Relaxed structures: Ag(001) on WO3(010) (monoclinic tungsten trioxide structure)

The metal film is strained to fit the substrate, and the learned potential PET-MAD placed it. DFT then relaxed the substrate's upper half and the film's two nearest planes, with the rest of the film rigid.

The substrate's slab alone (96 O and 32 W atoms), relaxed in r2SCAN+rVV10:
128
Lattice="-10.4016 0 0 -0.4908 -10.6573 0 0 0 34.7553" pbc="T T F"
O -8.377 -10.39 5.506
O -5.122 -7.87 5.5
O -2.93 -5.062 5.506
O -10.078 -2.541 5.5
W -8.098 -10.426 7.167
W -5.316 -7.783 7.171
O -1.437 -6.628 7.172
O -6.818 -6.534 7.168
W -2.652 -5.098 7.167
W -10.271 -2.454 7.171
O -6.393 -1.299 7.172
O -1.372 -1.205 7.168
O -6.759 -9.203 7.33
O -1.313 -3.875 7.33
O -1.656 -9.302 7.449
O -6.612 -3.973 7.449
O -4.166 -9.261 7.634
O -4.087 -6.492 7.599
O -9.122 -3.933 7.634
O -9.043 -1.163 7.599
O -9.434 -9.123 7.674
O -3.988 -3.794 7.674
W -0.505 -8.024 7.947
W -5.461 -2.696 7.947
O -9.386 -6.577 7.955
W -8.034 -5.403 7.977
O -3.939 -1.248 7.955
W -2.587 -0.074 7.977
O -7.841 -10.633 9.489
O -5.745 -7.77 9.48
O -2.395 -5.304 9.489
O -0.299 -2.441 9.48
O -0.814 -7.94 9.642
O -7.598 -5.347 9.649
O -5.77 -2.612 9.642
O -2.152 -0.018 9.649
W -8.059 -10.465 11.204
O -9.368 -9.124 11.185
O -4.125 -9.114 11.218
W -5.416 -7.758 11.188
W -2.613 -5.136 11.204
O -9.081 -3.785 11.218
O -3.922 -3.795 11.185
W -10.371 -2.43 11.188
O -9.55 -6.483 11.272
O -4.259 -6.399 11.279
O -4.104 -1.154 11.272
O -9.214 -1.071 11.279
O -6.713 -9.351 11.624
O -1.267 -4.022 11.624
W -8.206 -5.394 11.748
W -2.76 -0.066 11.748
O -1.587 -9.434 11.836
W -0.435 -8.072 11.793
O -6.894 -6.754 11.801
O -1.736 -6.699 11.801
O -6.543 -4.106 11.836
W -5.391 -2.744 11.793
O -6.691 -1.37 11.801
O -1.448 -1.425 11.801
O -3.487 -10.547 13.435
O -10.335 -7.936 13.429
O -8.443 -5.219 13.435
O -4.888 -2.607 13.429
O -8.688 -10.547 13.567
O -5.134 -7.936 13.574
O -3.242 -5.219 13.567
O -10.089 -2.607 13.574
O -6.788 -9.435 15.168
W -5.636 -8.073 15.21
O -1.694 -6.754 15.2
O -6.937 -6.699 15.201
O -1.342 -4.106 15.168
W -0.19 -2.744 15.21
O -6.649 -1.425 15.2
O -1.491 -1.371 15.201
W -3.005 -5.395 15.254
W -7.961 -0.066 15.254
O -1.512 -9.351 15.377
O -6.468 -4.022 15.377
O -4.349 -6.483 15.731
O -9.46 -6.4 15.726
O -9.305 -1.155 15.731
O -4.014 -1.071 15.726
W -2.858 -10.465 15.798
O -9.326 -9.114 15.785
O -4.167 -9.124 15.818
W -10.617 -7.759 15.814
W -7.814 -5.136 15.798
O -9.123 -3.795 15.818
O -3.88 -3.786 15.785
W -5.171 -2.43 15.814
O -6.017 -7.942 17.361
O -2.397 -5.348 17.354
O -0.57 -2.613 17.361
O -7.353 -0.02 17.354
O -2.638 -10.632 17.512
O -0.548 -7.772 17.522
O -7.593 -5.303 17.512
O -5.504 -2.443 17.522
O -4.184 -6.581 19.048
W -2.834 -5.405 19.026
O -9.139 -1.252 19.048
W -7.789 -0.076 19.026
W -5.707 -8.026 19.055
W -0.261 -2.698 19.055
O -4.236 -9.127 19.326
O -9.191 -3.799 19.326
O -9.371 -9.265 19.367
O -9.288 -6.496 19.398
O -3.925 -3.936 19.367
O -3.841 -1.168 19.398
O -6.86 -9.301 19.555
O -1.414 -3.972 19.555
O -1.562 -9.204 19.678
O -6.517 -3.875 19.678
W -2.899 -10.429 19.835
W -10.518 -7.784 19.832
O -6.637 -6.628 19.831
O -1.617 -6.533 19.836
W -7.854 -5.1 19.835
W -5.072 -2.455 19.832
O -1.191 -1.299 19.831
O -6.572 -1.205 19.836
O -3.186 -10.397 21.495
O -10.317 -7.869 21.502
O -8.141 -5.068 21.495
O -4.871 -2.541 21.502

The strained film alone (52 Ag atoms), relaxed in r2SCAN+rVV10:
52
Lattice="-10.4016 0 0 -0.4908 -10.6573 0 0 0 34.7553" pbc="T T F"
Ag -6.962 -10.279 23.672
Ag -2.923 -9.459 23.672
Ag -9.287 -8.64 23.672
Ag -5.248 -7.82 23.672
Ag -1.21 -7 23.672
Ag -7.573 -6.18 23.672
Ag -3.535 -5.36 23.672
Ag -9.898 -4.541 23.672
Ag -5.86 -3.721 23.672
Ag -1.821 -2.901 23.672
Ag -8.185 -2.081 23.672
Ag -4.146 -1.262 23.672
Ag -0.108 -0.442 23.672
Ag -4.942 -9.869 25.638
Ag -0.904 -9.049 25.638
Ag -7.267 -8.229 25.638
Ag -3.228 -7.409 25.638
Ag -9.592 -6.59 25.638
Ag -5.553 -5.77 25.638
Ag -1.515 -4.95 25.638
Ag -7.878 -4.13 25.638
Ag -3.84 -3.31 25.638
Ag -10.203 -2.491 25.638
Ag -6.165 -1.671 25.638
Ag -2.126 -0.851 25.638
Ag -8.489 -0.031 25.638
Ag -6.959 -10.277 27.653
Ag -2.921 -9.457 27.653
Ag -9.284 -8.637 27.653
Ag -5.246 -7.817 27.653
Ag -1.207 -6.997 27.653
Ag -7.57 -6.178 27.653
Ag -3.532 -5.358 27.653
Ag -9.895 -4.538 27.653
Ag -5.857 -3.718 27.653
Ag -1.819 -2.898 27.653
Ag -8.182 -2.079 27.653
Ag -4.143 -1.259 27.653
Ag -0.105 -0.439 27.653
Ag -4.94 -9.867 29.691
Ag -0.902 -9.047 29.691
Ag -7.265 -8.227 29.691
Ag -3.226 -7.407 29.691
Ag -9.59 -6.587 29.691
Ag -5.551 -5.768 29.691
Ag -1.513 -4.948 29.691
Ag -7.876 -4.128 29.691
Ag -3.838 -3.308 29.691
Ag -10.201 -2.489 29.691
Ag -6.163 -1.669 29.691
Ag -2.124 -0.849 29.691
Ag -8.488 -0.029 29.691
